Relaxed structures from a DFT study of these cases:
- an O vacancy with added 2 H near the interface of amorphous HfO2 on amorphous InGa3Zn2O8
- an O vacancy near the interface of amorphous HfO2 on amorphous InGa3Zn2O8

They can include metastable forms and reference structures, such as a clean host or a free molecule. Learned potentials proposed many of the starting structures, and made any amorphous part.

A periodic cell (Ga30H2Hf40In10O159Zn20, charge +2), relaxed in HSE06:
261
Lattice="11 0 0 0 11 0 0 0 25.96" pbc="T T T"
Ga 0.844 4.929 0.113
O 0.605 1.477 0.518
Ga 1.792 9.406 0.56
O 4.37 10.958 0.644
O 4.499 5.761 0.77
O 0.471 8.14 0.85
Zn 4.813 1.871 0.915
O 10.26 5.884 0.929
O 3.412 8.477 0.912
In 9.699 2.437 1.057
O 7.718 9.97 1.297
O 1.811 5.598 1.592
Zn 7.291 0.837 1.733
O 7.184 5.83 1.693
Zn 7.079 7.957 1.748
In 9.778 9.825 1.844
Zn 5.666 4.579 2.023
O 1.019 10.4 1.954
O 3.179 1.98 2.075
Ga 4.5 9.778 2.102
Ga 1.408 1.32 2.22
O 6.186 2.632 2.151
Zn 2.632 3.854 2.274
Ga 0.486 6.81 2.252
O 9.021 7.787 2.318
In 3.456 6.789 2.445
O 9.345 0.883 2.504
O 8.933 3.706 2.513
Ga 8.922 5.585 2.495
O 0.828 3.135 2.699
O 5.237 8.081 2.832
O 5.79 0.053 2.995
O 1.71 7.85 3.177
O 4.042 4.75 3.327
O 3.327 10.217 3.463
Zn 4.118 1.082 3.624
Zn 7.534 2.95 3.573
O 10.616 5.804 3.551
Ga 1.492 9.664 3.709
O 10.287 9.621 3.995
O 1.128 0.722 4.1
Ga 0.27 4.169 4.129
O 8.189 6.015 4.246
In 9.033 7.924 4.448
In 10.047 0.793 4.544
Ga 6.718 10.607 4.494
O 3.62 6.84 4.741
Ga 5.495 7.8 4.681
O 7.095 8.847 4.677
O 8.012 0.865 5.016
O 6.686 3.553 5.136
Ga 3.503 4.969 5.125
O 3.67 2.092 5.157
O 10.255 3.023 5.178
O 1.663 4.716 5.318
Ga 7.334 5.174 5.59
O 1.607 9.263 5.571
O 5.982 6.393 5.742
In 1.995 1.165 5.934
Ga 2.76 7.938 5.932
O 5.8 0.183 5.985
Zn 5.125 2.839 6.145
O 4.539 8.623 6.278
O 9.671 7.823 6.425
O 10.715 0.229 6.571
Zn 10.943 9.252 6.569
Ga 7.421 0.992 6.811
O 4.096 4.461 6.837
Ga 10.457 3.134 6.995
Ga 4.673 10.28 7.093
Zn 1.443 5.241 7.223
O 1.157 2.463 7.274
O 8.153 5.192 7.287
O 2.97 10.954 7.339
O 2.095 7.069 7.408
Zn 5.477 7.151 7.392
O 6.305 2.236 7.583
O 9.042 2.136 7.651
Ga 8.807 6.899 7.734
O 8.202 10.621 7.866
O 10.805 4.629 8.057
Ga 9.861 0.386 8.248
O 7.196 7.72 8.229
In 7.657 3.524 8.638
O 5.647 10.368 8.63
O 0.24 9.69 8.659
Ga 4.226 4.479 8.777
Ga 2.065 10.17 8.768
O 4.545 6.544 8.913
Zn 1.87 2.332 8.975
Ga 7.262 9.414 8.976
O 3.822 2.647 9.198
O 9.916 6.944 9.235
Ga 2.734 7.129 9.189
O 3.377 8.975 9.23
Zn 5.452 1.375 9.252
O 2.472 5.178 9.408
O 5.987 4.494 9.53
Ga 10.264 5.214 9.768
O 1.995 0.513 9.983
O 9.842 0.794 10.068
O 7.111 2.004 10.12
Ga 10.649 8.53 10.083
In 6.258 6.519 10.229
O 8.966 4.014 10.321
O 8.793 9.165 10.28
O 1.367 7.679 10.396
O 6.201 8.81 10.613
Ga 4.516 9.692 10.581
O 1.108 2.853 10.681
H 7.871 6.411 10.836
O 4.818 0.458 10.902
Ga 8.278 0.96 11.049
Zn 0.467 0.353 11.107
Ga 1.86 4.506 11.108
In 3.331 1.797 11.247
O 0.165 5.231 11.397
Zn 7.246 3.523 11.489
O 3.49 3.869 11.699
O 4.885 6.598 11.815
Ga 7.71 9.005 11.78
O 0.244 9.421 11.862
In 10.279 3.108 12.054
O 3.517 9.115 12.08
Ga 1.823 8.239 12.179
O 7.568 10.763 12.282
H 9.728 7.031 12.401
O 8.356 2.149 12.494
Ga 4.593 4.982 12.546
O 10.982 1.2 12.775
O 6.216 4.198 12.88
O 2.125 6.504 12.918
O 2.847 0.921 13.034
O 7.503 7.883 13.145
Zn 5.632 7.67 13.2
O 1.253 3.687 13.252
O 10.145 7.151 13.255
Zn 10.529 10.312 13.5
O 9.761 4.265 13.73
Zn 3.416 10.152 13.717
Hf 0.383 5.526 13.767
Hf 7.413 0.877 14.128
Hf 1.493 1.904 14.106
O 1.976 8.647 14.253
O 4.396 5.325 14.398
Zn 8.587 6.951 14.589
O 5.721 2.124 14.681
O 8.992 10.734 14.664
Hf 3.146 6.974 14.778
O 4.873 8.111 14.857
Hf 5.922 4.121 14.978
O 0.631 10.973 15.101
O 6.142 10.686 15.241
O 8.429 2.178 15.348
O 7.541 5.186 15.38
O 1.72 5.607 15.354
O 2.91 2.409 15.507
O 0.165 2.425 15.615
O 10.242 5.918 15.566
O 3.379 10.577 15.592
Hf 9.359 4.034 15.785
Hf 9.936 0.891 16.088
Hf 4.591 1.085 16.081
O 7.933 7.928 16.128
Hf 1.538 9.503 16.208
Hf 6.177 8.936 16.442
O 2.669 7.675 16.653
O 0.004 8.123 16.703
O 5.579 4.029 16.959
O 0.028 4.161 17.145
Hf 0.741 6.233 17.073
Hf 1.836 3.059 17.151
O 5.487 7.216 17.45
O 10.231 10.417 17.46
O 5.932 1.245 17.583
O 8.498 4.358 17.609
Hf 9.166 8.541 17.705
Hf 6.89 5.689 17.79
O 7.551 9.797 17.818
O 9.522 1.873 17.868
O 3.537 1.993 17.88
O 2.261 10.075 17.929
O 2.236 4.878 18.027
O 5.025 9.707 18.004
O 1.079 1.746 18.444
Hf 3.687 8.139 18.462
O 8.265 6.922 18.663
Hf 5.317 2.911 18.761
Hf 10.041 3.696 18.916
O 10.777 5.827 18.91
O 1.671 7.566 19.024
Hf 10.09 0.449 19.231
Hf 6.415 10.983 19.197
Hf 2.697 0.55 19.3
O 6.102 4.842 19.384
O 10.142 8.509 19.525
O 3.858 6.511 19.667
O 6.931 2.16 19.766
Hf 1.779 5.669 19.923
O 4.644 0.985 19.972
O 3.281 9.467 20.121
O 8.37 10.844 20.089
O 8.833 4.588 20.232
O 0.799 10.84 20.161
O 0.732 3.925 20.301
O 9.912 2.111 20.429
O 4.248 3.492 20.414
Hf 9.471 6.567 20.432
Hf 0.973 8.828 20.522
O 6.15 9.809 20.925
O 2.37 1.668 21.107
Hf 4.736 5.381 21.169
Hf 7.585 3.326 21.273
O 0.406 6.846 21.28
O 8.063 7.735 21.317
Hf 0.571 2.331 21.55
O 2.662 5.648 21.738
Hf 8.092 9.683 21.789
Hf 4.382 9.102 21.87
O 10.269 9.523 21.922
Hf 4.223 2.051 21.97
O 6.621 4.961 21.971
O 5.291 7.231 22.02
O 2.284 8.494 22.155
O 4.232 0.017 22.528
O 6.233 2.199 22.487
O 9.124 5.748 22.461
O 8.716 2.848 22.885
O 4.221 4 22.877
Hf 7.229 6.731 22.936
Hf 1.636 6.827 23.068
O 0.512 3.501 23.157
O 0.419 0.982 23.265
O 7.167 8.764 23.461
O 8.652 10.805 23.478
Hf 10.637 10.195 23.727
Hf 9.67 4.399 23.829
O 3.167 1.769 24.043
O 0.353 8.27 23.991
O 4.239 8.963 24.03
Hf 7.116 2.233 24.377
O 3.089 6.372 24.416
O 0.287 5.848 24.477
O 5.764 5.985 24.474
Hf 3.933 10.909 24.559
O 6.083 0.363 24.668
Hf 1.277 2.191 24.717
Hf 4.139 4.505 24.748
O 8.448 6.675 24.723
O 8.04 3.973 24.999
O 1.914 10.431 25.019
Hf 7.482 9.974 25.131
O 5.442 3.049 25.383
Hf 10.172 7.415 25.385
Hf 4.609 7.49 25.357
O 10.666 3.542 25.53
O 2.334 3.849 25.531
O 9.582 9.457 25.475
Zn 7.219 5.519 25.778
O 8.193 1.338 25.902
O 6.272 8.408 25.95

A periodic cell (Ga30H2Hf40In10O159Zn20, charge +2), relaxed in HSE06:
261
Lattice="11 0 0 0 11 0 0 0 25.96" pbc="T T T"
Ga 0.839 4.926 0.148
O 0.591 1.437 0.471
Ga 1.804 9.38 0.559
O 4.396 10.942 0.642
O 4.514 5.756 0.736
O 0.525 8.08 0.821
Zn 4.821 1.857 0.924
O 10.261 5.878 0.945
O 3.435 8.462 0.906
In 9.684 2.417 1.043
O 7.713 9.948 1.329
O 1.824 5.589 1.621
O 7.203 5.837 1.712
Zn 7.294 0.823 1.77
Zn 7.103 7.95 1.775
In 9.769 9.81 1.882
O 0.993 10.373 1.939
Zn 5.702 4.566 2.019
O 3.181 1.953 2.071
O 6.209 2.606 2.14
Ga 4.533 9.76 2.096
Ga 1.4 1.303 2.182
Zn 2.658 3.835 2.27
Ga 0.482 6.801 2.273
In 3.462 6.79 2.421
O 9.059 7.774 2.368
O 9.341 0.869 2.503
O 8.92 3.691 2.497
Ga 8.933 5.566 2.527
O 0.822 3.117 2.6
O 5.268 8.073 2.821
O 5.802 0.029 3.031
O 1.696 7.853 3.186
O 4.113 4.739 3.268
O 3.331 10.187 3.429
Zn 4.102 1.038 3.626
Zn 7.539 2.951 3.579
O 10.627 5.761 3.559
Ga 1.5 9.672 3.703
O 10.271 9.614 4.043
O 1.142 0.708 4.072
Ga 0.324 4.124 4.075
O 8.207 5.985 4.296
In 10.056 0.769 4.542
In 9.056 7.886 4.52
Ga 6.727 10.578 4.532
O 3.638 6.847 4.679
Ga 5.508 7.779 4.674
O 7.113 8.814 4.708
O 8.028 0.831 5.053
O 10.302 2.923 5.069
O 6.671 3.538 5.127
Ga 3.609 4.968 5.061
O 3.69 2.007 5.181
O 1.786 4.625 5.164
Ga 7.312 5.156 5.632
O 1.637 9.303 5.564
O 5.922 6.336 5.722
In 1.971 1.151 5.938
Ga 2.77 7.944 5.874
O 5.823 0.142 6.04
Zn 5.142 2.775 6.15
O 4.546 8.614 6.265
O 9.786 7.721 6.473
O 10.782 0.233 6.6
Zn 10.976 9.229 6.589
Ga 7.425 0.958 6.839
O 4.102 4.417 6.789
Ga 10.457 3.172 6.875
Zn 1.63 5.106 7.12
Ga 4.68 10.243 7.148
O 1.178 2.557 7.253
O 8.112 5.125 7.321
O 2.08 7.068 7.316
O 10.737 4.894 7.408
Zn 5.516 7.162 7.386
O 2.983 10.965 7.364
O 6.354 2.235 7.604
Ga 9.55 6.308 7.622
O 9.125 2.171 7.689
O 8.247 10.611 7.881
Ga 9.89 0.416 8.261
O 7.09 7.621 8.392
In 7.722 3.522 8.703
Ga 4.276 4.466 8.719
O 0.254 9.658 8.676
O 5.693 10.332 8.677
Ga 2.084 10.107 8.759
Zn 1.953 2.182 8.899
O 4.48 6.466 8.87
Ga 7.325 9.331 8.947
O 2.392 5.103 9.139
Ga 2.71 7.113 9.08
O 3.867 2.643 9.167
O 3.436 8.946 9.181
Zn 5.491 1.368 9.262
O 9.967 6.854 9.369
O 6.033 4.521 9.528
O 2.049 0.441 9.98
O 9.858 0.791 10.102
O 7.158 1.988 10.133
In 6.274 6.567 10.112
Ga 10.658 8.498 10.098
O 8.801 9.158 10.306
O 1.421 7.664 10.357
O 1.167 2.719 10.632
O 8.888 4.086 10.561
Ga 4.553 9.706 10.562
O 6.204 8.777 10.719
Ga 1.784 4.453 10.758
O 4.817 0.485 10.9
Ga 9.587 5.805 10.854
H 7.899 6.388 11.002
Zn 0.511 0.317 11.088
Ga 8.278 0.911 11.075
In 3.33 1.841 11.251
O 3.392 3.972 11.548
O 0.231 5.04 11.476
Zn 7.232 3.462 11.576
O 5.056 6.57 11.829
Ga 7.718 9.007 11.803
O 0.263 9.404 11.872
In 10.32 3.018 12
O 3.517 9.148 12.049
Ga 1.86 8.263 12.12
O 7.54 10.738 12.322
O 10.027 6.851 12.429
O 8.365 2.075 12.542
Ga 4.518 4.984 12.487
H 9.214 7.283 12.747
O 0.04 1.17 12.77
O 6.039 4.028 12.87
O 2.118 6.574 12.916
O 2.918 0.963 13.056
O 7.698 7.856 13.209
Zn 5.776 7.573 13.259
O 1.296 3.642 13.387
Zn 10.54 10.346 13.505
Hf 0.419 5.464 13.638
O 9.777 4.195 13.671
Zn 3.441 10.163 13.695
Hf 7.406 0.871 14.153
Hf 1.526 1.866 14.153
O 4.337 5.34 14.348
O 1.981 8.692 14.262
O 5.712 2.098 14.749
O 8.994 10.734 14.681
Zn 8.449 6.838 14.781
Hf 3.122 7.009 14.758
O 4.916 8.086 14.842
Hf 5.818 4.101 14.974
O 0.607 10.967 15.127
O 7.491 5.117 15.216
O 1.679 5.663 15.314
O 10.179 6.011 15.344
O 6.133 10.673 15.274
O 8.435 2.178 15.361
O 2.931 2.415 15.553
O 3.371 10.569 15.585
O 0.191 2.398 15.674
Hf 9.332 4.04 15.694
Hf 9.922 0.9 16.119
Hf 4.572 1.07 16.127
O 7.854 7.893 16.236
Hf 1.543 9.514 16.208
Hf 6.125 8.96 16.49
O 2.643 7.693 16.656
O 10.95 8.156 16.706
O 5.558 4.074 16.978
O 10.977 4.25 17.048
Hf 0.708 6.275 17.023
Hf 1.799 3.087 17.155
O 8.469 4.463 17.513
O 5.42 7.242 17.496
O 10.161 10.457 17.518
O 5.912 1.269 17.62
Hf 9.133 8.578 17.766
O 9.488 1.934 17.878
O 3.502 2.022 17.918
Hf 6.836 5.737 17.854
O 7.504 9.818 17.858
O 2.228 10.139 17.926
O 2.181 4.922 18.005
O 4.973 9.75 18.017
O 1.03 1.815 18.478
Hf 3.643 8.164 18.485
O 8.208 6.966 18.722
Hf 5.287 2.937 18.78
Hf 9.999 3.764 18.866
O 10.736 5.872 18.869
O 1.636 7.615 19.024
Hf 6.393 0.016 19.242
Hf 10.056 0.525 19.263
Hf 2.663 0.587 19.327
O 6.038 4.885 19.41
O 10.114 8.522 19.556
O 3.81 6.54 19.695
O 6.905 2.188 19.786
Hf 1.746 5.714 19.914
O 4.617 1.001 20
O 3.241 9.502 20.134
O 8.354 10.877 20.124
O 8.758 4.619 20.154
O 0.762 10.878 20.168
O 0.675 3.981 20.277
O 4.22 3.505 20.428
Hf 9.453 6.574 20.434
O 9.845 2.191 20.455
Hf 0.944 8.861 20.549
O 6.143 9.821 20.959
O 2.336 1.719 21.124
Hf 4.708 5.386 21.192
Hf 7.614 3.326 21.297
O 0.392 6.864 21.274
O 8.067 7.747 21.339
Hf 0.536 2.401 21.553
O 2.625 5.634 21.736
Hf 8.095 9.69 21.821
Hf 4.361 9.109 21.879
O 10.272 9.547 21.941
Hf 4.206 2.067 21.987
O 6.61 4.953 21.97
O 5.29 7.238 22.028
O 2.276 8.491 22.163
O 9.114 5.699 22.405
O 4.195 0.025 22.528
O 6.226 2.206 22.49
O 8.699 2.868 22.94
O 4.213 4.017 22.89
Hf 7.232 6.714 22.928
Hf 1.628 6.817 23.075
O 0.485 3.541 23.165
O 0.41 1.003 23.259
O 7.229 8.738 23.505
O 8.66 10.814 23.502
Hf 10.645 10.21 23.752
Hf 9.626 4.45 23.893
O 0.328 8.265 23.979
O 4.265 8.973 24.024
O 3.157 1.776 24.053
Hf 7.109 2.216 24.387
O 3.106 6.384 24.399
O 0.301 5.849 24.499
O 5.792 5.984 24.469
O 6.074 0.35 24.647
Hf 3.925 10.914 24.561
Hf 1.26 2.219 24.703
O 8.518 6.523 24.681
Hf 4.137 4.509 24.773
O 1.92 10.391 25.009
O 8.035 3.922 25.086
Hf 7.488 9.99 25.163
Hf 4.637 7.492 25.343
O 5.429 3.038 25.385
Hf 10.181 7.415 25.393
O 10.665 3.543 25.543
O 2.332 3.858 25.545
O 9.584 9.439 25.501
Zn 7.213 5.503 25.798
O 8.179 1.275 25.901
O 6.307 8.386 25.955

A periodic cell (Ga30H2Hf40In10O159Zn20, charge +1, net moment 1 μB), relaxed in HSE06:
261
Lattice="11 0 0 0 11 0 0 0 25.96" pbc="T T T"
Ga 0.853 4.873 0.169
O 0.619 1.347 0.364
Ga 1.806 9.36 0.544
O 4.505 5.762 0.709
O 4.294 10.992 0.65
O 0.559 8.032 0.787
O 10.256 5.852 0.934
O 3.449 8.469 0.901
Zn 4.748 1.9 0.973
In 9.737 2.436 1.081
O 7.691 9.976 1.31
Zn 7.27 0.858 1.708
O 1.817 5.506 1.663
O 7.176 5.865 1.694
Zn 7.073 7.972 1.782
In 9.76 9.831 1.835
O 1.001 10.361 1.919
Ga 1.383 1.283 2.12
O 6.204 2.615 2.126
Zn 5.698 4.585 2.063
Ga 4.491 9.77 2.083
O 3.132 2.02 2.164
Ga 0.496 6.77 2.253
O 9.035 7.798 2.324
O 0.573 3.012 2.385
In 3.452 6.769 2.437
O 9.322 0.871 2.475
O 8.891 3.724 2.52
Ga 8.891 5.606 2.506
Zn 2.599 3.839 2.674
O 5.208 8.07 2.857
O 5.76 0.038 2.994
O 1.697 7.849 3.14
O 4.215 4.899 3.342
O 3.308 10.165 3.436
O 10.58 5.781 3.535
Zn 7.547 2.881 3.587
Zn 4.034 0.998 3.672
Ga 1.481 9.652 3.712
Ga 0.148 4.055 3.877
O 10.294 9.636 3.975
O 1.15 0.734 4.065
O 8.168 6.045 4.267
In 10.071 0.78 4.503
O 1.883 4.262 4.547
In 9.062 7.935 4.475
Ga 6.733 10.611 4.47
Ga 5.453 7.841 4.703
O 7.099 8.847 4.661
O 3.462 6.882 4.853
O 8.019 0.902 4.967
O 10.221 2.941 5.014
O 6.612 3.54 5.076
Ga 3.452 5.038 5.126
O 3.691 1.894 5.275
Ga 7.215 5.173 5.525
O 1.627 9.321 5.579
O 5.872 6.39 5.706
O 5.872 0.161 6.003
In 1.917 1.164 6
Zn 5.077 2.859 6.127
Ga 2.772 8.027 6.087
O 4.582 8.651 6.336
O 9.793 7.839 6.41
O 10.79 0.282 6.576
Zn 0.018 9.291 6.679
Ga 7.426 1.038 6.77
Ga 10.456 3.353 6.78
O 4.053 4.469 6.79
Ga 4.743 10.318 7.142
O 1.062 2.586 7.266
O 10.52 5.101 7.254
O 7.929 5.174 7.251
Zn 5.698 7.184 7.42
O 3.033 10.959 7.41
O 6.316 2.279 7.554
O 9.101 2.306 7.588
Ga 9.111 6.601 7.591
O 2.076 7.415 7.679
O 8.292 10.731 7.829
Zn 0.947 5.887 8.113
O 7.466 7.674 8.108
Ga 9.891 0.629 8.194
In 7.689 3.6 8.636
Ga 4.179 4.584 8.694
O 0.415 9.729 8.682
O 5.769 10.32 8.658
O 4.572 6.584 8.877
Ga 7.463 9.357 8.855
Ga 2.201 10.259 8.9
Zn 1.768 2.485 8.973
Zn 5.457 1.57 9.185
O 3.721 2.8 9.16
O 10.211 6.858 9.182
Ga 2.896 7.333 9.406
O 5.93 4.46 9.517
O 2.367 5.387 9.461
O 3.479 9.122 9.576
O 1.975 0.688 9.996
O 9.875 0.894 10.037
Ga 10.759 8.608 10.029
O 7.198 2.054 10.062
In 6.321 6.471 10.226
O 8.956 9.167 10.194
O 8.874 4.185 10.472
O 6.467 8.752 10.497
O 1.405 7.768 10.604
Ga 4.9 9.861 10.616
O 0.994 3.031 10.666
Ga 9.633 5.852 10.673
O 4.878 0.689 10.786
Ga 8.3 0.974 11.024
Zn 0.47 0.407 11.119
Ga 1.785 4.65 11.127
In 3.323 1.919 11.22
Zn 7.179 3.501 11.494
H 8.962 6.904 11.607
O 3.415 3.973 11.687
O 0.135 5.325 11.659
Ga 7.898 8.952 11.725
O 4.98 6.627 11.828
O 0.15 9.553 11.885
In 10.252 3.137 12.055
O 7.676 10.714 12.236
O 4.577 9.386 12.363
O 8.302 2.133 12.506
Ga 1.326 8.065 12.479
Ga 4.569 5.04 12.55
H 10.004 7.351 12.669
O 10.927 1.25 12.783
O 2.78 0.918 12.938
O 6.13 4.125 12.889
O 2.209 6.401 12.972
Zn 5.66 7.98 13.121
O 7.638 7.873 13.154
O 1.248 3.626 13.354
O 10.688 7.414 13.354
Zn 10.4 10.402 13.484
Zn 3.538 10.229 13.645
O 9.714 4.303 13.737
Hf 0.43 5.441 13.857
Hf 7.373 0.862 14.109
Hf 1.478 1.831 14.137
O 2.125 8.68 14.115
O 4.356 5.253 14.427
O 5.676 2.079 14.702
Zn 8.455 6.864 14.672
O 8.919 10.727 14.702
Hf 3.228 6.948 14.778
O 4.98 7.968 14.939
Hf 5.887 4.079 14.983
O 0.572 10.947 15.096
O 8.374 2.172 15.342
O 6.119 10.663 15.268
O 7.505 5.162 15.367
O 1.739 5.632 15.427
O 2.885 2.368 15.533
O 3.345 10.585 15.544
O 0.115 2.407 15.628
O 10.178 5.933 15.558
Hf 9.328 4.012 15.798
Hf 9.881 0.887 16.106
Hf 4.579 1.051 16.121
O 7.902 7.912 16.178
Hf 1.582 9.515 16.172
Hf 6.145 8.92 16.467
O 2.693 7.724 16.625
O 0.007 8.155 16.695
O 5.563 4.02 16.974
O 0.01 4.182 17.126
Hf 0.719 6.269 17.096
Hf 1.815 3.069 17.163
O 5.462 7.222 17.545
O 10.138 10.432 17.489
O 5.929 1.244 17.607
O 8.474 4.367 17.601
Hf 9.147 8.545 17.727
Hf 6.862 5.69 17.825
O 9.49 1.894 17.872
O 3.518 1.995 17.904
O 7.509 9.767 17.875
O 2.192 10.141 17.893
O 2.22 4.88 18.042
O 4.96 9.738 17.978
O 1.042 1.78 18.467
Hf 3.673 8.125 18.473
O 8.249 6.914 18.681
Hf 5.302 2.906 18.782
Hf 10.028 3.706 18.914
O 10.754 5.828 18.906
O 1.65 7.561 18.99
Hf 10.068 0.467 19.245
Hf 6.403 10.984 19.23
Hf 2.678 0.56 19.316
O 6.067 4.844 19.399
O 10.134 8.501 19.532
O 3.823 6.514 19.706
O 6.916 2.15 19.787
Hf 1.767 5.671 19.934
O 4.628 0.973 19.982
O 3.241 9.471 20.104
O 8.364 10.852 20.117
O 8.799 4.582 20.211
O 0.778 10.846 20.159
O 0.708 3.933 20.288
O 9.868 2.131 20.442
O 4.237 3.482 20.432
Hf 9.461 6.553 20.438
Hf 0.958 8.828 20.528
O 6.148 9.798 20.944
O 2.357 1.683 21.101
Hf 4.722 5.364 21.2
Hf 7.596 3.303 21.299
O 0.405 6.842 21.265
O 8.065 7.733 21.317
Hf 0.548 2.337 21.541
O 2.637 5.61 21.752
Hf 8.111 9.671 21.812
Hf 4.368 9.087 21.871
O 10.286 9.526 21.925
Hf 4.209 2.047 21.995
O 6.621 4.941 21.972
O 5.299 7.223 22.014
O 2.282 8.469 22.148
O 9.127 5.723 22.427
O 4.211 0.002 22.515
O 6.223 2.179 22.497
O 8.69 2.854 22.931
O 4.23 4.002 22.896
Hf 7.239 6.71 22.931
O 0.457 3.513 23.125
Hf 1.624 6.799 23.08
O 0.434 0.966 23.219
O 7.225 8.732 23.49
O 8.683 10.782 23.498
Hf 10.671 10.183 23.749
Hf 9.632 4.428 23.88
O 3.154 1.741 24.016
O 0.305 8.227 23.952
O 4.284 8.959 24.007
Hf 7.093 2.224 24.407
O 3.104 6.393 24.394
O 0.305 5.818 24.504
O 5.792 5.992 24.45
Hf 3.915 10.892 24.554
O 6.07 0.333 24.674
Hf 1.257 2.216 24.662
O 8.498 6.549 24.694
Hf 4.132 4.512 24.783
O 1.92 10.304 24.951
O 8.014 3.944 25.055
Hf 7.496 9.983 25.148
Hf 4.637 7.484 25.345
O 5.405 3.026 25.394
Hf 10.184 7.384 25.393
O 10.661 3.518 25.521
O 2.318 3.852 25.458
O 9.604 9.43 25.515
Zn 7.197 5.51 25.791
O 8.2 1.302 25.882
O 6.296 8.399 25.957
